Relaxed structures from a DFT study of an N dangling bond (backed by two Si) near the interface of Si3N4 on Si(001)

They can include metastable forms and reference structures, such as a clean host or a free molecule. Learned potentials proposed many of the starting structures, and made any amorphous part.

A reaction's end (H17N72Si163, net moment 1 μB), relaxed in r2SCAN:
252
Lattice="11.5491 0 0 0 11.5491 0 0.5542 0.4135 28.1478" pbc="T T T"
N 6.836 3.511 0.036
Si 6.545 8.933 0.049
N 11.386 5.009 0.076
N 6.544 10.622 0.129
H 0.088 5.976 0.246
N 4.019 3.926 0.463
N 4.146 0.218 0.576
Si 9.7 0.451 0.795
Si 9.916 4.539 0.979
Si 9.707 8.453 0.982
Si 2.46 3.452 1.14
Si 5.619 3.79 1.219
Si 2.538 11.516 1.242
Si 2.806 7.725 1.335
Si 5.636 11.408 1.415
Si 5.199 7.827 1.557
Si 9.963 2.361 2.221
Si 2.118 5.663 2.347
Si 9.768 6.377 2.376
Si 5.878 5.803 2.512
Si 9.626 10.202 2.484
Si 5.984 1.914 2.582
Si 2.16 9.639 2.585
Si 2.26 1.805 2.708
Si 5.713 9.677 2.935
Si 8.032 2.169 3.726
Si 0.183 6.062 3.706
Si 0.199 2.155 3.794
Si 7.871 6.054 3.773
Si 0.097 9.893 3.773
Si 3.962 5.778 3.892
Si 7.824 9.857 3.957
Si 4.14 1.938 4.059
Si 3.839 9.743 4.227
Si 0.19 4.119 5.117
Si 7.935 4.087 5.12
Si 0.174 7.936 5.147
Si 0.17 0.235 5.2
Si 7.898 0.282 5.228
Si 7.86 7.895 5.242
Si 4.052 3.937 5.307
Si 3.955 7.71 5.324
Si 4.009 0.133 5.499
Si 9.836 4.076 6.52
Si 9.816 0.199 6.604
Si 2.073 4.049 6.573
Si 6.028 4.049 6.565
Si 2.031 7.863 6.622
Si 5.941 7.858 6.601
Si 9.817 7.876 6.557
Si 2.02 0.221 6.695
Si 6.02 0.207 6.686
Si 9.826 2.171 7.921
Si 9.83 5.968 7.939
Si 2.055 2.173 7.995
Si 5.992 2.167 7.986
Si 2.076 5.952 7.973
Si 5.987 5.954 7.96
Si 2.083 9.789 7.981
Si 5.99 9.78 7.975
Si 9.821 9.79 7.953
Si 4.028 2.181 9.305
Si 7.927 2.177 9.322
Si 4.04 5.988 9.297
Si 7.906 5.976 9.314
Si 11.729 5.959 9.343
Si 4.041 9.809 9.307
Si 7.903 9.771 9.342
Si 11.703 2.179 9.355
Si 11.732 9.775 9.355
Si 4.046 0.214 10.609
Si 7.918 0.215 10.611
Si 11.738 0.206 10.632
Si 4.04 4.099 10.69
Si 7.905 4.097 10.717
Si 11.74 4.09 10.749
Si 11.75 7.849 10.747
Si 4.053 7.891 10.703
Si 7.902 7.851 10.736
Si 5.984 0.253 11.939
Si 2.128 0.244 11.964
Si 9.826 11.714 11.978
Si 2.148 4.129 12.089
Si 5.955 4.103 12.066
Si 9.818 4.11 12.095
Si 9.821 7.827 12.11
Si 2.151 7.878 12.109
Si 5.962 7.877 12.105
Si 9.84 2.105 13.278
Si 2.197 2.158 13.341
Si 2.103 9.892 13.333
Si 6.046 9.912 13.307
Si 5.948 2.141 13.351
Si 9.826 9.801 13.363
Si 5.909 5.959 13.548
Si 2.175 5.989 13.587
Si 9.826 5.963 13.59
Si 7.925 2.025 14.594
Si 11.782 2.126 14.572
Si 4.091 10.04 14.555
Si 7.935 9.826 14.741
Si 11.734 9.84 14.721
Si 4.068 2.222 14.796
Si 7.828 5.904 14.909
Si 11.798 6.006 14.965
Si 4.058 5.974 15.101
Si 11.755 0.273 15.97
Si 4.131 8.259 15.98
Si 4.119 0.282 16.1
Si 7.872 3.81 16.066
Si 11.779 3.901 16.084
Si 8.057 11.772 16.082
Si 7.787 7.914 16.152
Si 11.833 8.036 16.256
Si 4.038 3.868 16.551
Si 9.828 3.337 17.234
Si 2.102 0.268 17.349
H 9.595 9.806 17.34
Si 10.026 0.943 17.44
Si 9.732 8.294 17.36
Si 2.35 8.701 17.393
Si 6.122 11.717 17.386
Si 5.917 8.556 17.475
Si 6.188 3.253 17.645
Si 1.886 3.382 17.709
N 6.085 10.155 18.199
N 2.046 10.28 18.242
N 6.273 1.581 18.444
N 1.809 1.708 18.395
N 2.783 7.441 18.534
N 5.667 7.391 18.741
H 6.4 6.69 18.817
N 9.786 4.098 18.852
H 11.611 7.176 18.898
H 6.788 10.098 18.946
N 6.652 4.356 18.961
N 1.34 4.497 18.991
N 10.779 0.827 19.151
N 4.021 5.112 19.445
Si 4.192 6.843 19.404
Si 9.901 10.965 19.391
Si 1.375 7.354 19.542
N 11.087 9.731 19.59
Si 8.226 4.06 19.684
Si 9.775 8.579 19.698
Si 0.776 1.355 19.79
Si 11.305 4.215 19.759
Si 1.198 10.146 19.784
Si 6.405 1.678 20.202
Si 5.37 4.298 20.195
N 8.717 10.002 20.207
Si 2.472 4.92 20.273
N 1.703 8.763 20.531
N 7.813 2.594 20.591
N 11.892 2.779 20.563
N 5.096 2.698 20.693
N 1.745 6.358 20.828
H 3.965 10.253 20.833
N 1.443 11.57 20.773
N 8.397 4.981 21.136
N 9.222 7.666 21.059
H 6.051 8.583 21.122
N 4.171 7.173 21.189
N 10.959 4.978 21.301
N 5.971 0.541 21.488
Si 2.6 7.744 21.53
H 6.534 5.748 21.645
N 5.772 5.082 21.683
Si 9.6 6.063 21.739
Si 8.286 9.135 21.669
N 3.074 4.371 21.81
N 6.559 9.179 21.775
N 3.93 10.405 21.843
Si 11.205 3.344 21.999
Si 8.302 3.496 21.996
Si 4.869 1.778 22.139
Si 4.281 5.698 22.215
Si 2.586 11.485 22.187
N 3.15 1.566 22.326
Si 5.649 10.56 22.284
N 9.757 2.634 22.385
H 11.555 8.763 22.516
Si 2.488 3.091 22.815
H 11.011 11.461 22.819
N 11.285 7.943 23.048
N 2.398 8.074 23.114
N 0.804 2.976 23.174
N 8.923 9.471 23.279
N 9.314 6.346 23.47
N 8 3.746 23.713
N 5.416 2.01 23.805
N 2.057 10.831 23.773
N 10.859 11.461 23.824
N 8.195 0.889 23.878
Si 9.095 2.348 23.922
N 4.205 5.933 23.919
Si 1.095 7.412 23.923
Si 9.809 8.026 23.864
N 6.005 10.808 23.998
N 1.35 5.77 24.069
Si 9.195 11.027 24.201
H 4.398 7.9 24.264
Si 2.644 9.247 24.309
Si 6.557 0.856 24.445
N 3.055 3.505 24.362
H 0.574 5.247 24.461
Si 8.384 5.258 24.499
Si 2.809 5.183 24.736
N 4.273 8.812 24.695
Si 11.982 2.719 24.814
Si 0.776 11.517 24.776
N 7.04 6.253 24.889
Si 5.483 5.613 25.016
N 10.28 2.463 25.076
Si 4.441 2.772 25.058
N 1.388 8.419 25.319
Si 5.535 9.75 25.289
N 1.282 1.462 25.526
N 10.092 8.363 25.58
N 5.215 4.112 25.784
N 11.94 4.063 25.873
N 8.799 10.804 25.879
N 9.098 4.817 26.031
N 6.559 0.985 26.189
N 11.888 10.692 26.155
N 3.907 1.707 26.308
Si 10.311 3.674 26.257
N 6.971 8.81 26.286
Si 11.656 9.014 26.273
Si 6.763 7.044 26.442
Si 8.809 9.191 26.373
N 2.798 5.321 26.476
N 4.737 10.557 26.534
N 5.184 6.495 26.565
Si 2.29 1.697 26.936
Si 5.02 0.616 27.002
H 4.024 10.016 27.005
Si 7.987 11.919 27.036
Si 1.4 4.556 27.141
Si 4.425 5.042 27.065
H 10.317 3.229 27.649
Si 8.572 5.049 27.691
N 7.789 6.555 27.684
Si 11.988 11.061 27.832
N 9.018 1.32 27.898
N 2.042 3.167 27.929
N 11.594 9.232 28.039
N 2.026 11.871 28.001
H 7.723 2.954 28.127
H 8.368 7.286 28.087
H 2.981 8.327 28.052
N 8.827 8.976 28.082

A reaction's end (H19N72Si163, charge +1), relaxed in HSE06:
254
Lattice="11.5491 0 0 0 11.5491 0 0.5542 0.4135 28.1478" pbc="T T T"
N 6.867 3.518 0.044
Si 6.556 8.934 0.046
N 11.413 4.999 0.11
N 6.547 10.622 0.127
H 0.099 5.97 0.267
N 4.046 3.935 0.474
N 4.157 0.215 0.578
Si 9.709 0.444 0.809
Si 9.93 4.537 0.986
Si 9.717 8.46 0.978
Si 2.491 3.457 1.15
Si 5.645 3.793 1.223
Si 2.551 11.515 1.244
Si 2.818 7.721 1.35
Si 5.642 11.403 1.418
Si 5.209 7.824 1.563
Si 9.965 2.357 2.223
Si 2.128 5.656 2.348
Si 9.773 6.379 2.374
Si 5.888 5.8 2.516
Si 9.63 10.2 2.489
Si 5.99 1.908 2.582
Si 2.169 9.637 2.588
Si 2.269 1.802 2.71
Si 5.716 9.672 2.938
Si 8.035 2.158 3.727
Si 0.186 6.052 3.701
Si 0.201 2.146 3.789
Si 7.877 6.049 3.774
Si 0.1 9.884 3.769
Si 3.967 5.77 3.889
Si 7.825 9.849 3.958
Si 4.146 1.929 4.061
Si 3.841 9.738 4.229
Si 0.179 4.109 5.108
Si 7.928 4.078 5.116
Si 0.166 7.927 5.138
Si 0.163 0.225 5.194
Si 7.893 0.272 5.228
Si 7.853 7.886 5.241
Si 4.046 3.928 5.302
Si 3.949 7.699 5.316
Si 4.004 0.125 5.5
Si 9.826 4.062 6.514
Si 9.808 0.184 6.601
Si 2.059 4.035 6.558
Si 6.02 4.035 6.557
Si 5.929 7.843 6.596
Si 2.019 7.853 6.607
Si 9.81 7.863 6.55
Si 2.009 0.209 6.687
Si 6.014 0.192 6.686
Si 9.809 2.157 7.913
Si 2.048 5.939 7.948
Si 9.81 5.954 7.93
Si 9.804 9.773 7.947
Si 2.034 2.161 7.982
Si 5.975 2.155 7.978
Si 5.966 5.936 7.952
Si 2.063 9.774 7.968
Si 5.971 9.762 7.969
Si 4.003 2.165 9.288
Si 7.907 2.161 9.312
Si 11.683 2.162 9.344
Si 11.709 5.942 9.328
Si 4.002 5.967 9.269
Si 7.885 5.957 9.303
Si 7.883 9.748 9.334
Si 4.016 9.786 9.295
Si 11.713 9.754 9.346
Si 4.011 0.196 10.586
Si 7.887 0.195 10.594
Si 11.712 0.186 10.617
Si 3.989 4.086 10.666
Si 7.876 4.079 10.707
Si 11.713 4.074 10.733
Si 7.87 7.828 10.729
Si 11.726 7.826 10.736
Si 4.011 7.856 10.679
Si 2.098 0.214 11.948
Si 5.944 0.237 11.911
Si 5.904 4.11 12.024
Si 9.795 11.687 11.956
Si 2.106 4.095 12.088
Si 9.795 4.095 12.079
Si 2.122 7.839 12.103
Si 5.911 7.839 12.079
Si 9.795 7.794 12.094
Si 9.799 2.081 13.248
Si 2.144 2.115 13.34
Si 5.857 2.152 13.286
Si 9.794 9.772 13.336
Si 2.077 9.86 13.313
Si 5.968 9.878 13.255
Si 5.873 5.934 13.544
Si 2.144 5.949 13.588
Si 9.8 5.937 13.585
Si 7.834 2.079 14.49
Si 11.719 2.059 14.579
Si 7.857 9.742 14.647
Si 4.046 10.022 14.559
Si 11.709 9.767 14.69
Si 4.019 2.207 14.786
Si 7.802 5.883 14.903
Si 11.766 5.956 14.969
Si 4.025 5.936 15.105
Si 7.802 11.749 15.841
Si 4.114 8.228 15.968
Si 11.72 11.721 15.975
Si 4.029 0.283 16.108
Si 7.841 3.787 16.063
Si 11.751 3.833 16.084
Si 7.766 7.894 16.144
Si 11.836 7.992 16.253
Si 4.006 3.823 16.563
Si 9.719 0.859 16.978
H 9.634 9.831 17.128
Si 9.802 3.29 17.243
Si 9.734 8.345 17.309
Si 2.355 8.683 17.397
Si 6.034 11.718 17.384
Si 2.03 11.8 17.405
Si 5.898 8.541 17.458
Si 6.174 3.225 17.653
Si 1.835 3.336 17.727
N 6.081 10.148 18.16
N 2.09 10.256 18.258
H 9.243 11.519 18.26
N 6.294 1.556 18.452
N 1.671 1.66 18.464
N 2.773 7.436 18.545
N 5.647 7.391 18.733
H 6.391 6.709 18.828
N 9.814 4.004 18.873
N 1.347 4.531 18.947
H 11.589 7.21 18.904
H 6.756 10.104 18.927
N 6.659 4.33 18.955
N 4.028 5.099 19.435
Si 4.182 6.834 19.411
Si 1.369 7.337 19.545
N 11.129 9.862 19.5
Si 9.801 8.665 19.646
Si 9.963 11.073 19.64
Si 8.231 4.056 19.682
Si 11.348 4.247 19.767
Si 1.265 10.151 19.802
N 10.682 0.948 20.031
Si 0.831 1.388 20.01
Si 6.423 1.684 20.219
Si 5.376 4.298 20.199
N 8.756 10.051 20.235
H 10.06 1.706 20.286
Si 2.485 4.901 20.27
N 1.659 8.736 20.549
N 7.847 2.598 20.605
N 5.122 2.7 20.708
N 0.523 2.919 20.653
N 1.751 6.336 20.822
N 1.572 11.547 20.809
H 4.012 10.272 20.875
N 9.276 7.722 21.012
N 8.408 5.018 21.103
N 4.165 7.168 21.185
H 6.082 8.578 21.158
N 10.961 5.043 21.281
N 6.002 0.551 21.502
Si 2.591 7.723 21.539
H 6.546 5.766 21.62
N 5.789 5.1 21.668
Si 9.606 6.117 21.715
Si 8.33 9.151 21.678
N 3.106 4.373 21.809
N 6.608 9.195 21.772
N 3.99 10.405 21.886
Si 11.262 3.46 22.048
Si 8.328 3.551 21.998
Si 4.9 1.784 22.164
Si 4.295 5.698 22.218
Si 2.657 11.479 22.242
Si 5.701 10.568 22.309
N 3.182 1.575 22.353
N 9.806 2.72 22.368
H 11.594 8.755 22.54
Si 2.52 3.105 22.836
H 11.035 11.531 22.829
N 11.31 7.934 23.059
N 2.414 8.075 23.122
N 0.839 3.031 23.215
N 8.971 9.497 23.272
N 9.3 6.386 23.441
N 8.028 3.774 23.703
N 5.452 2.016 23.819
N 2.093 10.836 23.802
N 10.892 11.496 23.833
N 8.236 0.917 23.872
Si 9.133 2.379 23.907
N 4.229 5.937 23.92
Si 1.117 7.413 23.948
Si 9.833 8.047 23.867
N 6.06 10.812 24.012
N 1.377 5.774 24.105
Si 9.232 11.053 24.21
H 4.427 7.914 24.264
Si 2.669 9.247 24.323
N 3.093 3.513 24.375
Si 6.598 0.866 24.458
Si 8.4 5.288 24.496
H 0.622 5.262 24.553
N 4.302 8.826 24.692
Si 12.012 2.74 24.844
Si 2.844 5.187 24.757
Si 0.805 11.533 24.79
N 7.054 6.266 24.896
Si 5.5 5.624 25.026
N 10.306 2.502 25.067
Si 4.474 2.775 25.076
N 1.406 8.434 25.326
Si 5.567 9.756 25.299
N 1.309 1.475 25.537
N 10.108 8.38 25.577
N 5.236 4.124 25.793
N 11.961 4.076 25.906
N 8.81 10.814 25.875
N 9.121 4.851 26.023
N 6.584 0.992 26.196
N 11.9 10.707 26.161
N 3.935 1.708 26.316
Si 10.323 3.7 26.261
N 6.988 8.819 26.288
Si 11.67 9.032 26.276
Si 8.823 9.204 26.374
N 2.823 5.324 26.494
Si 6.779 7.053 26.45
N 4.761 10.56 26.535
N 5.201 6.502 26.567
Si 5.047 0.615 27.01
Si 2.319 1.703 26.95
H 4.05 10.019 27.004
Si 8.003 11.92 27.048
Si 4.448 5.047 27.077
Si 1.429 4.558 27.169
H 10.283 3.221 27.643
Si 8.59 5.063 27.69
N 7.802 6.565 27.694
Si 11.999 11.07 27.84
N 9.035 1.311 27.91
N 2.077 3.169 27.942
N 11.601 9.246 28.037
N 2.038 11.876 28.006
H 7.758 2.964 28.14
H 8.385 7.297 28.085
H 2.997 8.322 28.067
N 8.838 8.983 28.078

A reaction's end (H19N72Si163, charge +1), relaxed in HSE06:
254
Lattice="11.5491 0 0 0 11.5491 0 0.5542 0.4135 28.1478" pbc="T T T"
N 6.824 3.495 0.043
Si 6.528 8.913 0.05
N 11.378 4.972 0.08
N 6.52 10.601 0.128
H 0.058 5.947 0.221
N 4.009 3.919 0.467
N 4.131 0.203 0.577
Si 9.683 0.429 0.799
Si 9.911 4.51 0.983
Si 9.695 8.438 0.981
Si 2.453 3.442 1.14
Si 5.607 3.78 1.223
Si 2.525 11.505 1.243
Si 2.801 7.714 1.359
Si 5.618 11.392 1.416
Si 5.19 7.814 1.574
Si 9.953 2.341 2.222
Si 2.112 5.649 2.351
Si 9.766 6.359 2.371
Si 5.874 5.789 2.517
Si 9.621 10.188 2.486
Si 5.971 1.901 2.582
Si 2.158 9.634 2.596
Si 2.253 1.795 2.709
Si 5.706 9.667 2.942
Si 8.023 2.159 3.723
Si 0.18 6.054 3.707
Si 0.192 2.149 3.795
Si 7.869 6.046 3.772
Si 0.094 9.887 3.777
Si 3.956 5.771 3.893
Si 7.819 9.853 3.959
Si 4.133 1.933 4.062
Si 3.834 9.742 4.236
Si 0.189 4.114 5.118
Si 7.934 4.08 5.116
Si 0.174 7.931 5.147
Si 0.168 0.232 5.202
Si 7.897 0.279 5.227
Si 7.86 7.89 5.238
Si 4.05 3.933 5.309
Si 3.954 7.704 5.322
Si 4.007 0.133 5.505
Si 9.834 4.074 6.517
Si 9.814 0.199 6.603
Si 6.03 4.048 6.56
Si 2.074 4.05 6.575
Si 2.032 7.862 6.623
Si 5.942 7.86 6.595
Si 9.817 7.876 6.554
Si 2.018 0.224 6.698
Si 6.022 0.21 6.685
Si 9.828 2.172 7.918
Si 9.831 5.968 7.934
Si 9.822 9.791 7.948
Si 2.06 2.177 7.999
Si 5.997 2.171 7.983
Si 2.082 5.953 7.977
Si 5.993 5.957 7.951
Si 2.086 9.791 7.979
Si 5.994 9.783 7.969
Si 4.037 2.19 9.306
Si 7.931 2.184 9.318
Si 4.056 5.996 9.295
Si 7.909 5.981 9.307
Si 11.728 5.964 9.338
Si 0.183 9.781 9.349
Si 4.048 9.817 9.302
Si 7.906 9.777 9.338
Si 11.703 2.186 9.351
Si 4.057 0.222 10.606
Si 7.924 0.223 10.605
Si 11.742 0.214 10.624
Si 4.062 4.111 10.691
Si 7.911 4.104 10.711
Si 11.742 4.098 10.744
Si 4.071 7.902 10.698
Si 7.905 7.857 10.728
Si 11.751 7.857 10.739
Si 2.133 0.257 11.95
Si 5.995 0.262 11.938
Si 9.831 0.18 11.971
Si 5.978 4.111 12.078
Si 9.819 4.124 12.091
Si 2.159 4.152 12.069
Si 9.822 7.837 12.102
Si 2.16 7.887 12.087
Si 5.978 7.893 12.111
Si 9.843 2.119 13.275
Si 2.215 2.182 13.311
Si 9.829 9.815 13.35
Si 2.119 9.898 13.306
Si 6.073 9.931 13.317
Si 5.968 2.141 13.361
Si 2.183 6.008 13.568
Si 5.926 5.976 13.554
Si 9.827 5.979 13.585
Si 11.803 2.179 14.539
Si 4.101 10.038 14.534
Si 7.945 2.037 14.62
Si 11.748 9.842 14.682
Si 4.069 2.237 14.781
Si 7.965 9.859 14.766
Si 7.845 5.939 14.924
Si 11.803 6.035 14.943
Si 4.058 5.976 15.083
Si 11.827 0.294 15.883
Si 4.145 8.253 15.955
Si 8.087 0.246 16.147
Si 4.125 0.286 16.062
Si 7.849 3.834 16.07
Si 11.787 3.944 16.072
Si 7.81 7.956 16.183
Si 11.844 8.059 16.241
Si 4.021 3.884 16.534
Si 9.828 3.409 17.21
Si 2.116 0.257 17.313
Si 10.116 1.034 17.297
Si 9.766 8.374 17.382
Si 2.363 8.681 17.362
H 9.658 9.896 17.449
Si 6.086 11.74 17.387
Si 5.906 8.569 17.472
Si 6.143 3.278 17.642
Si 1.871 3.385 17.705
N 6.031 10.175 18.195
N 2.032 10.266 18.201
N 1.769 1.69 18.349
N 6.165 1.617 18.433
N 2.801 7.41 18.493
N 5.659 7.398 18.732
N 9.752 4.112 18.844
H 6.414 6.729 18.837
H 11.652 7.231 18.882
H 8.175 0.37 19.024
N 10.73 0.667 18.999
N 6.622 4.362 18.965
N 1.322 4.456 19.023
H 6.641 10.109 19.011
N 4.005 5.099 19.445
Si 4.196 6.826 19.397
H 8.412 0.89 19.519
Si 1.425 7.36 19.528
Si 0.741 1.306 19.715
Si 8.193 4.067 19.687
Si 9.812 8.509 19.735
N 11.162 9.647 19.747
Si 10.052 10.883 19.707
Si 11.271 4.182 19.753
Si 1.285 10.123 19.773
Si 6.34 1.695 20.192
Si 5.347 4.288 20.205
N 8.773 9.951 20.25
Si 2.461 4.919 20.278
N 11.757 2.684 20.495
N 1.843 8.763 20.494
N 7.762 2.604 20.584
N 5.049 2.696 20.709
N 1.433 11.565 20.734
N 1.741 6.362 20.823
H 3.95 10.22 20.849
N 8.39 4.961 21.149
N 9.207 7.615 21.074
N 4.189 7.137 21.191
H 6.004 8.509 21.222
N 10.951 4.922 21.303
N 5.953 0.541 21.478
Si 2.63 7.72 21.538
N 5.765 5.047 21.694
H 6.525 5.712 21.659
Si 8.276 9.072 21.701
N 6.555 9.187 21.747
N 3.054 4.358 21.809
Si 9.602 6.019 21.768
N 3.923 10.405 21.85
Si 11.169 3.274 21.975
Si 8.277 3.474 22.001
Si 4.852 1.765 22.154
Si 4.273 5.662 22.222
Si 2.575 11.479 22.192
N 3.135 1.552 22.325
Si 5.641 10.561 22.284
N 9.717 2.576 22.369
H 11.54 8.749 22.555
Si 2.473 3.075 22.814
H 10.991 11.437 22.835
N 11.272 7.903 23.044
N 0.786 2.936 23.139
N 2.386 8.06 23.11
N 8.919 9.434 23.286
N 9.31 6.314 23.486
N 7.998 3.721 23.713
N 5.4 1.988 23.811
N 2.026 10.819 23.757
N 10.835 11.438 23.836
N 8.18 0.863 23.891
Si 9.082 2.32 23.925
N 4.195 5.909 23.919
Si 1.089 7.389 23.925
Si 9.806 7.992 23.881
N 5.995 10.789 23.996
N 1.347 5.75 24.075
Si 9.176 11.001 24.219
H 4.366 7.884 24.287
Si 2.624 9.239 24.304
N 3.033 3.481 24.361
Si 6.542 0.834 24.457
H 0.579 5.233 24.489
Si 8.375 5.227 24.515
Si 2.804 5.16 24.744
N 4.253 8.808 24.691
Si 11.982 2.707 24.798
Si 0.758 11.506 24.78
N 7.03 6.22 24.895
Si 5.47 5.59 25.022
N 10.28 2.458 25.058
Si 4.421 2.746 25.065
N 1.368 8.415 25.305
Si 5.524 9.732 25.294
N 1.272 1.447 25.518
N 10.081 8.349 25.584
N 5.187 4.092 25.781
N 11.938 4.046 25.86
N 8.776 10.777 25.886
N 9.091 4.788 26.039
N 6.543 0.963 26.193
N 11.879 10.681 26.157
N 3.892 1.678 26.306
Si 10.311 3.652 26.257
N 6.956 8.787 26.287
Si 11.641 9.007 26.272
Si 6.753 7.02 26.446
Si 8.792 9.167 26.382
N 2.787 5.303 26.478
N 4.729 10.534 26.539
N 5.173 6.471 26.558
Si 2.277 1.677 26.939
Si 5.009 0.592 27.009
H 4.015 9.993 27.004
Si 7.97 11.896 27.046
Si 1.393 4.529 27.14
Si 4.41 5.022 27.068
H 10.325 3.194 27.647
Si 8.562 5.026 27.697
N 7.782 6.534 27.684
Si 11.971 11.047 27.836
N 9.005 1.295 27.899
N 2.041 3.148 27.927
N 11.575 9.224 28.033
N 2.008 11.857 28.006
H 7.709 2.94 28.138
H 8.354 7.268 28.089
H 2.982 8.32 28.076
N 8.809 8.955 28.087
